Relaxed structures from a DFT study of WCl6 adsorbed on Ir(111), with a quarter layer of O in fcc hollows (2×2)

They can include metastable forms and reference structures, such as a clean host or a free molecule. Learned potentials proposed many of the starting structures, and made any amorphous part.

A slab (Cl6Ir64O4W), relaxed in r2SCAN+rVV10 with the first 32 atoms held:
75
Lattice="10.8437 0 0 -5.4218 9.3909 0 0 0 29" pbc="T T F"
Ir 0 1.565 5
Ir 2.711 1.565 5
Ir 5.422 1.565 5
Ir 8.133 1.565 5
Ir -1.355 3.913 5
Ir 1.355 3.913 5
Ir 4.066 3.913 5
Ir 6.777 3.913 5
Ir -2.711 6.261 5
Ir 0 6.261 5
Ir 2.711 6.261 5
Ir 5.422 6.261 5
Ir -4.066 8.608 5
Ir -1.355 8.608 5
Ir 1.355 8.608 5
Ir 4.066 8.608 5
Ir 1.355 0.783 7.213
Ir 4.066 0.783 7.213
Ir 6.777 0.783 7.213
Ir 9.488 0.783 7.213
Ir 0 3.13 7.213
Ir 2.711 3.13 7.213
Ir 5.422 3.13 7.213
Ir 8.133 3.13 7.213
Ir -1.355 5.478 7.213
Ir 1.355 5.478 7.213
Ir 4.066 5.478 7.213
Ir 6.777 5.478 7.213
Ir -2.711 7.826 7.213
Ir 0 7.826 7.213
Ir 2.711 7.826 7.213
Ir 5.422 7.826 7.213
Ir 0.01 0 9.376
Ir 2.709 0 9.376
Ir 6.78 2.348 9.386
Ir -1.354 2.357 9.4
Ir 1.357 2.351 9.396
Ir 4.068 2.357 9.403
Ir -2.708 4.691 9.391
Ir -0.01 4.681 9.415
Ir 2.729 4.681 9.408
Ir 5.426 4.691 9.397
Ir -4.062 7.047 9.379
Ir -1.348 7.036 9.384
Ir 1.36 7.036 9.37
Ir 4.066 7.038 9.384
Ir 0.009 9.385 9.368
Ir 2.71 9.385 9.368
Ir 0.061 1.59 11.63
Ir 2.646 1.594 11.632
Ir 5.475 1.553 11.605
Ir 8.082 1.557 11.604
Ir 1.355 3.845 11.634
Ir 6.78 3.775 11.625
Ir -2.606 6.343 11.605
Ir -0.049 6.302 11.626
Ir 2.762 6.302 11.633
Ir 5.314 6.344 11.603
Ir -4.062 8.607 11.554
Ir -1.344 8.553 11.629
Ir 1.36 8.593 11.55
Ir 4.061 8.553 11.632
Ir -1.386 3.911 11.655
Ir 4.105 3.909 11.651
O 6.777 5.507 12.665
O 4.055 0.772 12.834
O 9.497 0.773 12.837
O 1.355 5.482 12.832
Cl -1.782 3.888 14.027
Cl 4.483 3.892 14.029
Cl 6.771 1.514 14.551
W 6.76 3.648 15.302
Cl 6.777 5.896 15.443
Cl 5.203 3.312 16.915
Cl 8.319 3.308 16.914

A slab (Cl6Ir64O4W), relaxed in r2SCAN+rVV10 with the first 32 atoms held:
75
Lattice="10.8437 0 0 -5.4218 9.3909 0 0 0 29" pbc="T T F"
Ir 0 1.565 5
Ir 2.711 1.565 5
Ir 5.422 1.565 5
Ir 8.133 1.565 5
Ir -1.355 3.913 5
Ir 1.355 3.913 5
Ir 4.066 3.913 5
Ir 6.777 3.913 5
Ir -2.711 6.261 5
Ir 0 6.261 5
Ir 2.711 6.261 5
Ir 5.422 6.261 5
Ir -4.066 8.608 5
Ir -1.355 8.608 5
Ir 1.355 8.608 5
Ir 4.066 8.608 5
Ir 1.355 0.783 7.213
Ir 4.066 0.783 7.213
Ir 6.777 0.783 7.213
Ir 9.488 0.783 7.213
Ir 0 3.13 7.213
Ir 2.711 3.13 7.213
Ir 5.422 3.13 7.213
Ir 8.133 3.13 7.213
Ir -1.355 5.478 7.213
Ir 1.355 5.478 7.213
Ir 4.066 5.478 7.213
Ir 6.777 5.478 7.213
Ir -2.711 7.826 7.213
Ir 0 7.826 7.213
Ir 2.711 7.826 7.213
Ir 5.422 7.826 7.213
Ir 2.712 0 9.392
Ir 1.36 2.347 9.399
Ir 6.778 2.347 9.39
Ir -1.354 2.351 9.373
Ir 4.064 2.351 9.424
Ir -2.706 4.691 9.372
Ir 0.002 4.69 9.376
Ir 2.725 4.687 9.395
Ir 5.417 4.691 9.399
Ir -4.064 7.046 9.376
Ir -1.351 7.04 9.389
Ir 1.361 7.045 9.377
Ir 4.069 7.04 9.392
Ir -5.412 9.387 9.376
Ir 0.006 9.39 9.377
Ir 2.711 9.387 9.378
Ir 0.021 1.596 11.609
Ir 5.534 1.607 11.625
Ir 8.091 1.598 11.631
Ir 6.796 3.846 11.621
Ir -1.36 3.916 11.555
Ir 1.322 3.86 11.617
Ir 4.06 3.909 11.638
Ir -2.651 6.293 11.629
Ir -0.061 6.29 11.628
Ir 2.768 6.315 11.623
Ir 5.362 6.313 11.622
Ir -1.35 8.498 11.624
Ir -4.066 8.605 11.556
Ir 1.357 8.608 11.556
Ir 4.067 8.551 11.631
Ir 2.604 1.609 11.677
O 4.114 0.756 12.739
O 9.482 0.777 12.849
O 1.358 5.491 12.821
O 6.777 5.479 12.817
Cl 4.171 4.109 14.055
Cl 1.847 1.622 14.387
Cl 4.797 1.391 15.677
Cl 1.438 4.46 15.779
W 3.097 2.898 15.889
Cl 4.33 4.222 17.287
Cl 2.18 1.812 17.654

A slab (Cl6Ir64O4W), relaxed in r2SCAN+rVV10 with the first 32 atoms held:
75
Lattice="10.8437 0 0 -5.4218 9.3909 0 0 0 29" pbc="T T F"
Ir 0 1.565 5
Ir 2.711 1.565 5
Ir 5.422 1.565 5
Ir 8.133 1.565 5
Ir -1.355 3.913 5
Ir 1.355 3.913 5
Ir 4.066 3.913 5
Ir 6.777 3.913 5
Ir -2.711 6.261 5
Ir 0 6.261 5
Ir 2.711 6.261 5
Ir 5.422 6.261 5
Ir -4.066 8.608 5
Ir -1.355 8.608 5
Ir 1.355 8.608 5
Ir 4.066 8.608 5
Ir 1.355 0.783 7.213
Ir 4.066 0.783 7.213
Ir 6.777 0.783 7.213
Ir 9.488 0.783 7.213
Ir 0 3.13 7.213
Ir 2.711 3.13 7.213
Ir 5.422 3.13 7.213
Ir 8.133 3.13 7.213
Ir -1.355 5.478 7.213
Ir 1.355 5.478 7.213
Ir 4.066 5.478 7.213
Ir 6.777 5.478 7.213
Ir -2.711 7.826 7.213
Ir 0 7.826 7.213
Ir 2.711 7.826 7.213
Ir 5.422 7.826 7.213
Ir 0.008 0.001 9.366
Ir 1.355 2.346 9.414
Ir 4.07 2.348 9.376
Ir 6.781 2.344 9.389
Ir -1.352 2.355 9.392
Ir -2.697 4.691 9.391
Ir -0.002 4.688 9.444
Ir 2.703 4.693 9.39
Ir 5.425 4.691 9.372
Ir -4.056 7.04 9.37
Ir -1.347 7.037 9.424
Ir 4.073 7.047 9.395
Ir 1.346 7.054 9.429
Ir -2.704 9.386 9.371
Ir 0.014 9.38 9.4
Ir 2.704 9.383 9.396
Ir 4.053 3.936 11.547
Ir 2.76 6.271 11.537
Ir 0.044 1.544 11.602
Ir 2.682 1.56 11.606
Ir 5.452 1.616 11.622
Ir 8.073 1.603 11.606
Ir -1.359 3.909 11.621
Ir 1.39 3.89 11.608
Ir 6.752 3.856 11.618
Ir -2.708 6.309 11.608
Ir -0.002 6.261 11.623
Ir 5.385 6.292 11.63
Ir -4.066 8.606 11.556
Ir -1.391 8.578 11.614
Ir 1.368 8.602 11.624
Ir 4.104 8.565 11.617
O 9.473 0.793 12.843
O 4.077 0.799 12.863
O 6.767 5.46 12.857
O 0.01 6.147 13.612
Cl 1.389 8.818 13.91
Cl -1.574 3.78 13.992
Cl 1.662 3.828 14.018
W -0.014 5.301 15.159
Cl -1.708 6.459 16.08
Cl 1.679 6.349 16.199
Cl -0.084 3.587 16.717

A slab (Cl6Ir64O4W, net moment 1.1 μB), relaxed in r2SCAN+rVV10 with the first 32 atoms held:
75
Lattice="10.8437 0 0 -5.4218 9.3909 0 0 0 29" pbc="T T F"
Ir 0 1.565 5
Ir 2.711 1.565 5
Ir 5.422 1.565 5
Ir 8.133 1.565 5
Ir -1.355 3.913 5
Ir 1.355 3.913 5
Ir 4.066 3.913 5
Ir 6.777 3.913 5
Ir -2.711 6.261 5
Ir 0 6.261 5
Ir 2.711 6.261 5
Ir 5.422 6.261 5
Ir -4.066 8.608 5
Ir -1.355 8.608 5
Ir 1.355 8.608 5
Ir 4.066 8.608 5
Ir 1.355 0.783 7.213
Ir 4.066 0.783 7.213
Ir 6.777 0.783 7.213
Ir 9.488 0.783 7.213
Ir 0 3.13 7.213
Ir 2.711 3.13 7.213
Ir 5.422 3.13 7.213
Ir 8.133 3.13 7.213
Ir -1.355 5.478 7.213
Ir 1.355 5.478 7.213
Ir 4.066 5.478 7.213
Ir 6.777 5.478 7.213
Ir -2.711 7.826 7.213
Ir 0 7.826 7.213
Ir 2.711 7.826 7.213
Ir 5.422 7.826 7.213
Ir 0.001 -0.001 9.371
Ir 1.355 2.346 9.387
Ir 4.074 2.347 9.38
Ir 6.785 2.343 9.396
Ir -1.355 2.364 9.414
Ir -2.695 4.686 9.397
Ir 0 4.692 9.39
Ir 2.72 4.69 9.377
Ir 5.426 4.689 9.379
Ir -4.063 7.045 9.372
Ir -1.354 7.042 9.372
Ir 1.358 7.045 9.389
Ir 4.068 7.045 9.386
Ir -2.711 9.387 9.373
Ir 0.016 9.382 9.397
Ir 2.697 9.383 9.414
Ir 0.065 1.584 11.631
Ir 2.656 1.59 11.631
Ir 5.481 1.606 11.633
Ir 8.074 1.599 11.633
Ir 1.38 3.798 11.61
Ir 6.772 3.842 11.633
Ir 4.072 3.91 11.555
Ir -2.679 6.308 11.61
Ir -0.106 6.322 11.578
Ir 2.823 6.298 11.61
Ir 5.373 6.296 11.631
Ir 4.083 8.543 11.63
Ir -4.068 8.61 11.551
Ir -1.381 8.556 11.61
Ir -1.333 3.937 11.662
Ir 1.346 8.576 11.661
O 1.356 5.478 12.694
O 4.067 0.788 12.828
O 9.493 0.78 12.829
O 6.773 5.475 12.829
Cl -1.15 4.224 14.043
Cl 1.188 8.272 14.043
Cl -1.991 7.41 14.634
Cl 1.757 5.237 15.503
W -0.184 6.365 15.496
Cl -1.266 5.141 17.043
Cl 0.345 7.912 17.041

A slab (Cl6Ir64O4W, net moment 0.8 μB), relaxed in rev-vdW-DF2 with the first 32 atoms held:
75
Lattice="10.9141 0 0 -5.4571 9.4519 0 0 0 29.1885" pbc="T T F"
Ir 0 1.575 5.033
Ir 2.729 1.575 5.033
Ir 5.457 1.575 5.033
Ir 8.186 1.575 5.033
Ir -1.364 3.938 5.033
Ir 1.364 3.938 5.033
Ir 4.092 3.938 5.033
Ir 6.821 3.938 5.033
Ir -2.729 6.302 5.033
Ir 0 6.302 5.033
Ir 2.729 6.302 5.033
Ir 5.457 6.302 5.033
Ir -4.092 8.664 5.033
Ir -1.364 8.664 5.033
Ir 1.364 8.664 5.033
Ir 4.092 8.664 5.033
Ir 1.364 0.788 7.26
Ir 4.092 0.788 7.26
Ir 6.821 0.788 7.26
Ir 9.55 0.788 7.26
Ir 0 3.15 7.26
Ir 2.729 3.15 7.26
Ir 5.457 3.15 7.26
Ir 8.186 3.15 7.26
Ir -1.364 5.514 7.26
Ir 1.364 5.514 7.26
Ir 4.092 5.514 7.26
Ir 6.821 5.514 7.26
Ir -2.729 7.877 7.26
Ir 0 7.877 7.26
Ir 2.729 7.877 7.26
Ir 5.457 7.877 7.26
Ir -0.001 0.001 9.433
Ir 4.1 2.362 9.441
Ir 2.736 4.721 9.436
Ir 5.461 4.721 9.441
Ir -4.091 7.09 9.434
Ir -1.364 7.089 9.442
Ir -2.729 9.45 9.434
Ir -1.365 2.381 9.476
Ir 1.363 2.36 9.453
Ir 6.828 2.359 9.464
Ir -2.714 4.718 9.459
Ir -0.001 4.724 9.451
Ir 1.366 7.091 9.451
Ir 4.095 7.091 9.453
Ir 0.014 9.444 9.459
Ir 2.713 9.443 9.476
Ir 4.098 3.935 11.628
Ir -4.097 8.667 11.623
Ir 0.059 1.595 11.704
Ir 2.677 1.6 11.704
Ir 5.511 1.614 11.705
Ir 8.132 1.606 11.706
Ir 1.388 3.83 11.681
Ir 6.815 3.872 11.705
Ir -1.342 3.966 11.734
Ir -2.702 6.348 11.683
Ir 2.834 6.334 11.681
Ir 5.41 6.333 11.704
Ir -0.098 6.358 11.665
Ir -1.392 8.618 11.683
Ir 1.351 8.631 11.735
Ir 4.106 8.603 11.704
O 1.378 5.505 12.799
O 4.092 0.797 12.921
O 9.555 0.785 12.924
O 6.812 5.51 12.921
Cl -1.153 4.306 14.134
Cl 1.15 8.294 14.134
Cl -2.047 7.482 14.656
W -0.219 6.422 15.489
Cl 1.736 5.293 15.608
Cl -1.321 5.232 17.078
Cl 0.267 7.971 17.078

A slab (Cl6Ir64O4W, net moment 1.2 μB), relaxed in vdW-DF2 with the first 32 atoms held:
75
Lattice="11.2731 0 0 -5.6365 9.7628 0 0 0 30.1484" pbc="T T F"
Ir 0 1.627 5.198
Ir 2.818 1.627 5.198
Ir 5.637 1.627 5.198
Ir 8.455 1.627 5.198
Ir -1.409 4.068 5.198
Ir 1.409 4.068 5.198
Ir 4.227 4.068 5.198
Ir 7.045 4.068 5.198
Ir -2.818 6.509 5.198
Ir 0 6.509 5.198
Ir 2.818 6.509 5.198
Ir 5.637 6.509 5.198
Ir -4.227 8.949 5.198
Ir -1.409 8.949 5.198
Ir 1.409 8.949 5.198
Ir 4.227 8.949 5.198
Ir 1.409 0.814 7.499
Ir 4.227 0.814 7.499
Ir 7.045 0.814 7.499
Ir 9.864 0.814 7.499
Ir 0 3.254 7.499
Ir 2.818 3.254 7.499
Ir 5.637 3.254 7.499
Ir 8.455 3.254 7.499
Ir -1.409 5.695 7.499
Ir 1.409 5.695 7.499
Ir 4.227 5.695 7.499
Ir 7.045 5.695 7.499
Ir -2.818 8.136 7.499
Ir 0 8.136 7.499
Ir 2.818 8.136 7.499
Ir 5.637 8.136 7.499
Ir 4.229 2.441 9.735
Ir 2.821 4.88 9.734
Ir 5.64 4.879 9.737
Ir -4.223 7.32 9.736
Ir -5.632 9.76 9.734
Ir -2.816 9.76 9.739
Ir 1.407 2.442 9.761
Ir 7.046 2.441 9.754
Ir -1.409 2.454 9.771
Ir -2.798 4.87 9.766
Ir -0.013 4.876 9.774
Ir -1.41 7.322 9.755
Ir 1.407 7.329 9.764
Ir 4.226 7.323 9.76
Ir 0.017 9.752 9.758
Ir 2.812 9.761 9.761
Ir 4.228 4.069 12.001
Ir -4.228 8.947 12
Ir 0.13 1.665 12.091
Ir 2.743 1.674 12.11
Ir 5.703 1.693 12.095
Ir 8.326 1.696 12.073
Ir 1.439 3.941 12.094
Ir 7.016 3.971 12.098
Ir -1.402 4.058 12.098
Ir -2.75 6.58 12.096
Ir -0.123 6.585 12.076
Ir 2.936 6.552 12.095
Ir 5.552 6.553 12.106
Ir 4.252 8.817 12.092
Ir -1.43 8.858 12.102
Ir 1.417 8.943 12.092
O 9.859 0.813 13.163
O 1.392 5.699 13.182
O 4.231 0.814 13.267
O 7.045 5.695 13.253
Cl -1.41 3.978 14.48
Cl 1.531 9.233 14.674
Cl -0.945 7.253 15.675
Cl 3.044 6.485 15.826
W 1.153 7.578 16.494
Cl 1.433 9.35 17.913
Cl 0.807 6.1 18.268

A slab (Cl6Ir64O4W), relaxed in rev-vdW-DF2 with the first 32 atoms held:
75
Lattice="10.9141 0 0 -5.4571 9.4519 0 0 0 29.1885" pbc="T T F"
Ir 0 1.575 5.033
Ir 2.729 1.575 5.033
Ir 5.457 1.575 5.033
Ir 8.186 1.575 5.033
Ir -1.364 3.938 5.033
Ir 1.364 3.938 5.033
Ir 4.092 3.938 5.033
Ir 6.821 3.938 5.033
Ir -2.729 6.302 5.033
Ir 0 6.302 5.033
Ir 2.729 6.302 5.033
Ir 5.457 6.302 5.033
Ir -4.092 8.664 5.033
Ir -1.364 8.664 5.033
Ir 1.364 8.664 5.033
Ir 4.092 8.664 5.033
Ir 1.364 0.788 7.26
Ir 4.092 0.788 7.26
Ir 6.821 0.788 7.26
Ir 9.55 0.788 7.26
Ir 0 3.15 7.26
Ir 2.729 3.15 7.26
Ir 5.457 3.15 7.26
Ir 8.186 3.15 7.26
Ir -1.364 5.514 7.26
Ir 1.364 5.514 7.26
Ir 4.092 5.514 7.26
Ir 6.821 5.514 7.26
Ir -2.729 7.877 7.26
Ir 0 7.877 7.26
Ir 2.729 7.877 7.26
Ir 5.457 7.877 7.26
Ir 0.006 0.002 9.427
Ir 4.095 2.363 9.437
Ir 5.459 4.723 9.433
Ir -4.084 7.086 9.432
Ir -2.722 9.448 9.433
Ir -1.362 2.371 9.453
Ir 1.364 2.361 9.479
Ir 6.824 2.359 9.455
Ir -2.715 4.722 9.452
Ir -0.002 4.72 9.504
Ir 2.719 4.724 9.45
Ir -1.357 7.084 9.489
Ir 1.353 7.1 9.491
Ir 4.101 7.094 9.458
Ir 0.013 9.441 9.462
Ir 2.72 9.444 9.458
Ir 4.079 3.961 11.621
Ir 2.778 6.309 11.613
Ir -4.093 8.662 11.631
Ir 0.04 1.554 11.674
Ir 2.702 1.569 11.68
Ir 5.484 1.626 11.695
Ir 8.132 1.611 11.677
Ir -1.369 3.934 11.693
Ir 1.4 3.916 11.684
Ir 6.795 3.885 11.689
Ir -2.73 6.348 11.678
Ir -0.003 6.302 11.702
Ir 5.423 6.33 11.703
Ir -1.401 8.638 11.685
Ir 4.13 8.623 11.689
Ir 1.377 8.658 11.7
O 9.536 0.797 12.935
O 6.811 5.494 12.948
O 4.104 0.805 12.953
O 0.007 6.184 13.695
Cl 1.402 8.873 13.994
Cl -1.584 3.801 14.078
Cl 1.666 3.854 14.109
W -0.019 5.326 15.254
Cl -1.729 6.483 16.18
Cl 1.673 6.391 16.306
Cl -0.085 3.602 16.812

A slab (Cl6Ir64O4W), relaxed in vdW-DF2 with the first 32 atoms held:
75
Lattice="11.2731 0 0 -5.6365 9.7628 0 0 0 30.1484" pbc="T T F"
Ir 0 1.627 5.198
Ir 2.818 1.627 5.198
Ir 5.637 1.627 5.198
Ir 8.455 1.627 5.198
Ir -1.409 4.068 5.198
Ir 1.409 4.068 5.198
Ir 4.227 4.068 5.198
Ir 7.045 4.068 5.198
Ir -2.818 6.509 5.198
Ir 0 6.509 5.198
Ir 2.818 6.509 5.198
Ir 5.637 6.509 5.198
Ir -4.227 8.949 5.198
Ir -1.409 8.949 5.198
Ir 1.409 8.949 5.198
Ir 4.227 8.949 5.198
Ir 1.409 0.814 7.499
Ir 4.227 0.814 7.499
Ir 7.045 0.814 7.499
Ir 9.864 0.814 7.499
Ir 0 3.254 7.499
Ir 2.818 3.254 7.499
Ir 5.637 3.254 7.499
Ir 8.455 3.254 7.499
Ir -1.409 5.695 7.499
Ir 1.409 5.695 7.499
Ir 4.227 5.695 7.499
Ir 7.045 5.695 7.499
Ir -2.818 8.136 7.499
Ir 0 8.136 7.499
Ir 2.818 8.136 7.499
Ir 5.637 8.136 7.499
Ir 0.006 0.003 9.731
Ir 4.229 2.439 9.733
Ir 2.806 4.88 9.745
Ir 5.64 4.88 9.73
Ir -4.216 7.318 9.733
Ir -2.811 9.758 9.733
Ir -1.41 2.448 9.761
Ir 1.405 2.441 9.783
Ir 7.044 2.44 9.756
Ir -2.802 4.877 9.754
Ir -0.007 4.876 9.813
Ir -1.402 7.317 9.794
Ir 1.39 7.339 9.803
Ir 4.237 7.334 9.759
Ir 0.016 9.75 9.767
Ir 2.808 9.758 9.767
Ir 4.208 4.096 11.986
Ir 2.872 6.513 11.983
Ir -4.23 8.943 12.005
Ir 0.107 1.633 12.074
Ir 2.751 1.641 12.077
Ir 5.686 1.706 12.098
Ir 8.329 1.704 12.076
Ir 1.454 4.039 12.066
Ir 7.009 3.982 12.094
Ir -1.412 4.059 12.073
Ir -0.007 6.506 12.091
Ir -2.782 6.584 12.078
Ir 5.556 6.554 12.108
Ir 4.267 8.84 12.091
Ir -1.454 8.875 12.089
Ir 1.426 8.94 12.087
O 9.836 0.836 13.202
O 4.237 0.831 13.281
O 7.036 5.678 13.277
O 0.022 6.371 14.161
Cl 1.466 9.161 14.449
Cl -1.638 3.94 14.57
Cl 1.739 4.001 14.622
W -0.005 5.532 15.752
Cl -1.749 6.731 16.67
Cl 1.707 6.642 16.811
Cl -0.084 3.81 17.377

A slab (Ir64O4), relaxed in r2SCAN+rVV10 with the first 32 atoms held:
68
Lattice="10.8437 0 0 -5.4218 9.3909 0 0 0 25" pbc="T T F"
Ir 0 1.565 5
Ir 2.711 1.565 5
Ir 5.422 1.565 5
Ir 8.133 1.565 5
Ir -1.355 3.913 5
Ir 1.355 3.913 5
Ir 4.066 3.913 5
Ir 6.777 3.913 5
Ir -2.711 6.261 5
Ir 0 6.261 5
Ir 2.711 6.261 5
Ir 5.422 6.261 5
Ir -4.066 8.608 5
Ir -1.355 8.608 5
Ir 1.355 8.608 5
Ir 4.066 8.608 5
Ir 1.355 0.783 7.213
Ir 4.066 0.783 7.213
Ir 6.777 0.783 7.213
Ir 9.488 0.783 7.213
Ir 0 3.13 7.213
Ir 2.711 3.13 7.213
Ir 5.422 3.13 7.213
Ir 8.133 3.13 7.213
Ir -1.355 5.478 7.213
Ir 1.355 5.478 7.213
Ir 4.066 5.478 7.213
Ir 6.777 5.478 7.213
Ir -2.711 7.826 7.213
Ir 0 7.826 7.213
Ir 2.711 7.826 7.213
Ir 5.422 7.826 7.213
Ir 1.355 2.334 9.403
Ir 4.072 2.349 9.383
Ir 6.782 2.345 9.403
Ir -1.347 2.35 9.38
Ir -2.703 4.691 9.382
Ir -0.003 4.73 9.428
Ir 2.715 4.692 9.383
Ir 5.423 4.689 9.382
Ir -4.053 7.041 9.378
Ir 1.326 7.03 9.424
Ir 4.078 7.05 9.401
Ir -5.417 9.387 9.371
Ir -2.703 9.38 9.379
Ir 0.006 9.386 9.382
Ir 2.713 9.382 9.379
Ir -1.335 7.032 9.451
Ir 1.374 3.86 11.549
Ir 2.761 6.269 11.547
Ir 0.046 1.57 11.624
Ir 2.67 1.584 11.635
Ir 5.467 1.593 11.637
Ir 8.071 1.595 11.644
Ir -1.347 3.899 11.557
Ir 4.028 3.933 11.565
Ir 6.775 3.856 11.637
Ir -2.722 6.281 11.608
Ir 5.379 6.285 11.634
Ir -4.068 8.607 11.561
Ir -1.378 8.604 11.611
Ir 1.365 8.6 11.558
Ir 4.082 8.563 11.624
Ir 0.014 6.254 11.681
O 4.073 0.808 12.881
O 9.476 0.786 12.86
O 6.757 5.458 12.878
O 0.023 6.126 13.44
